Relaxed crystal structures

AsTe (P21/m), relaxed in vdW-DF-cx:
{"group": "P2_1/m", "cell": {"a": 5.796, "b": 3.951, "c": 10.072, "beta": 113.61}, "sites": [["As", "2e", 0.0474, 0.25, 0.0905], ["As", "2e", 0.6763, 0.75, 0.3913], ["Te", "2e", 0.5395, 0.25, 0.1604], ["Te", "2e", 0.8374, 0.25, 0.6181]]}

As2TeSe (P21/m), relaxed in vdW-DF-cx:
{"group": "P2_1/m", "cell": {"a": 5.602, "b": 3.854, "c": 9.833, "beta": 111.96}, "sites": [["As", "2e", 0.0431, 0.25, 0.0922], ["As", "2e", 0.6974, 0.75, 0.4001], ["Te", "2e", 0.5529, 0.25, 0.1665], ["Se", "2e", 0.8556, 0.25, 0.6113]]}

Sb2TeS (P21/m), relaxed in vdW-DF-cx:
{"group": "P2_1/m", "cell": {"a": 5.94, "b": 4.174, "c": 9.762, "beta": 106.89}, "sites": [["Sb", "2e", 0.283, 0.75, 0.0961], ["Sb", "2e", 0.9461, 0.25, 0.3917], ["Te", "2e", 0.4114, 0.25, 0.332], ["S", "2e", 0.8743, 0.75, 0.1087]]}

AsTe (C2/m), relaxed in vdW-DF-cx:
{"group": "C2/m", "cell": {"a": 13.47, "b": 3.988, "c": 4.061, "beta": 95.73}, "sites": [["As", "4i", 0.0943, 0, 0.0638], ["Te", "4i", 0.6422, 0, 0.6522]]}

AsTe (P21/c), relaxed in vdW-DF-cx:
{"group": "P2_1/c", "cell": {"a": 5.465, "b": 4.376, "c": 9.408, "beta": 110.81}, "sites": [["As", "4e", 0.1063, 0.8007, 0.9425], ["Te", "4e", 0.3428, 0.2152, 0.8173]]}

SbAsTeS (P21/m), relaxed in vdW-DF-cx:
{"group": "P2_1/m", "cell": {"a": 5.683, "b": 3.996, "c": 9.632, "beta": 108.94}, "sites": [["As", "2e", 0.0359, 0.25, 0.0915], ["Sb", "2e", 0.6896, 0.75, 0.4102], ["Te", "2e", 0.5417, 0.25, 0.1626], ["S", "2e", 0.8953, 0.25, 0.6219]]}

SbAsTeS (P21/m), relaxed in r2SCAN+rVV10:
{"group": "P2_1/m", "cell": {"a": 5.973, "b": 3.966, "c": 10.41, "beta": 116.19}, "sites": [["As", "2e", 0.0412, 0.25, 0.0874], ["Sb", "2e", 0.6853, 0.75, 0.4119], ["Te", "2e", 0.5249, 0.25, 0.169], ["S", "2e", 0.9248, 0.25, 0.614]]}

Bi3Te2S (P-3m1), relaxed in vdW-DF-cx:
{"group": "P-3m1", "cell": {"a": 4.304, "c": 23.482}, "sites": [["Bi", "2c", 0, 0, 0.1347], ["Bi", "2d", "1/3", "2/3", 0.2774], ["Bi", "2d", "1/3", "2/3", 0.5368], ["Te", "2c", 0, 0, 0.3534], ["Te", "2d", "1/3", "2/3", 0.0595], ["S", "2d", "1/3", "2/3", 0.7933]]}
